Relaxed surfaces of PtNi2Se4 (R-3m)

Miller indices refer to the conventional cell with roughly a = 3.7 Å, c = 34.3 Å. A slab's termination, or an adsorbate's site, needn't be the most stable one. Unless it was free, the lattice is the bulk crystal's, which may come from another functional.

A (0001) slab (2 Ni, 1 Pt and 4 Se atoms), relaxed in r2SCAN with the first 3 atoms held:
7
Lattice="3.6402 0 0 -1.8201 3.1525 0 0 0 22.9928" pbc="T T F"
Se 0 0 5.86
Pt 0 2.102 7.221
Se 1.82 1.051 8.565
Se 0 0 11.348
Ni 0 2.102 12.339
Ni 1.82 1.051 13.656
Se 0 0 14.63

A (0001) slab with O added as an adsorbate (6 Ni, 1 O, 3 Pt and 12 Se atoms), relaxed in r2SCAN with the first 9 atoms held:
22
Lattice="0 6.305 0 -5.4603 3.1525 0 0 0 22.9928" pbc="T T F"
Se 0 0 5.86
Se -1.82 3.153 5.86
Se -3.64 6.305 5.86
Pt -3.64 2.102 7.221
Pt 0 2.102 7.221
Pt -1.82 5.254 7.221
Se -1.82 1.051 8.565
Se -3.64 4.203 8.565
Se 0 4.203 8.565
Se -1.82 3.152 11.328
Se -3.64 6.305 11.328
Se -0.001 6.304 11.933
Ni -3.475 2.006 12.503
Ni 0 2.292 12.503
Ni -1.986 5.158 12.504
Ni -1.697 0.979 13.82
Ni -3.764 4.132 13.822
Ni 0 4.346 13.82
Se -1.82 3.152 14.621
Se -3.641 6.305 14.621
Se -0.001 6.305 15.065
O -0.001 6.304 16.701

A (0001) slab with O added as an adsorbate (6 Ni, 1 O, 3 Pt and 12 Se atoms), relaxed in r2SCAN with the first 12 atoms held:
22
Lattice="0 6.305 0 -5.4603 3.1525 0 0 0 22.9928" pbc="T T F"
Se 0 0 5.855
Se -1.82 3.153 5.855
Se -3.64 6.305 5.855
Ni -1.82 1.051 6.829
Ni -3.64 4.203 6.829
Ni 0 4.203 6.829
Ni -3.64 2.102 8.148
Ni 0 2.102 8.148
Ni -1.82 5.254 8.148
Se 0 0 9.13
Se -1.82 3.153 9.13
Se -3.64 6.305 9.13
Se -1.799 1.039 11.866
Se -3.661 4.191 11.866
Se 0 4.228 11.866
Pt -3.619 2.089 13.239
Pt 0 2.126 13.239
Pt -1.842 5.242 13.239
Se 0 0 14.467
Se -1.82 3.153 14.611
Se -3.64 6.305 14.611
O 0 0 16.103

A (0001) slab (6 Ni, 3 Pt and 12 Se atoms), relaxed in r2SCAN with the first 9 atoms held:
21
Lattice="0 6.305 0 -5.4603 3.1525 0 0 0 22.9928" pbc="T T F"
Se 0 0 5.86
Se -1.82 3.153 5.86
Se -3.64 6.305 5.86
Pt -3.64 2.102 7.221
Pt 0 2.102 7.221
Pt -1.82 5.254 7.221
Se -1.82 1.051 8.565
Se -3.64 4.203 8.565
Se 0 4.203 8.565
Se -1.82 3.152 11.322
Se -3.64 6.305 11.322
Se -0.001 6.304 12.363
Ni -3.236 1.869 12.679
Ni 0 2.568 12.679
Ni -2.225 5.02 12.679
Ni -1.432 0.826 14.095
Ni -4.029 3.979 14.096
Ni 0 4.652 14.095
Se -1.82 3.152 14.46
Se -3.641 6.305 14.46
Se -0.001 6.305 15.71

A (0001) slab with O2H added as an adsorbate (1 H, 6 Ni, 2 O, 3 Pt and 12 Se atoms), relaxed in r2SCAN with the first 9 atoms held:
24
Lattice="0 6.305 0 -5.4603 3.1525 0 0 0 22.9928" pbc="T T F"
Se 0 0 5.86
Se -1.82 3.153 5.86
Se -3.64 6.305 5.86
Pt -3.64 2.102 7.221
Pt 0 2.102 7.221
Pt -1.82 5.254 7.221
Se -1.82 1.051 8.565
Se -3.64 4.203 8.565
Se 0 4.203 8.565
Se -3.643 6.307 11.26
Se -0.007 0.004 11.729
Se -1.833 3.156 12.32
Ni -5.128 5.244 12.685
Ni -1.987 5.564 12.701
Ni -3.841 8.107 12.699
Ni -1.694 1.38 14.106
Ni -3.439 3.916 14.096
Ni -0.359 4.13 14.11
Se -3.643 6.294 14.474
Se -0.013 6.276 14.883
Se -1.845 3.147 15.599
O -0.027 6.136 16.782
O -5.029 4.213 17.345
H -0.406 1.529 17.5
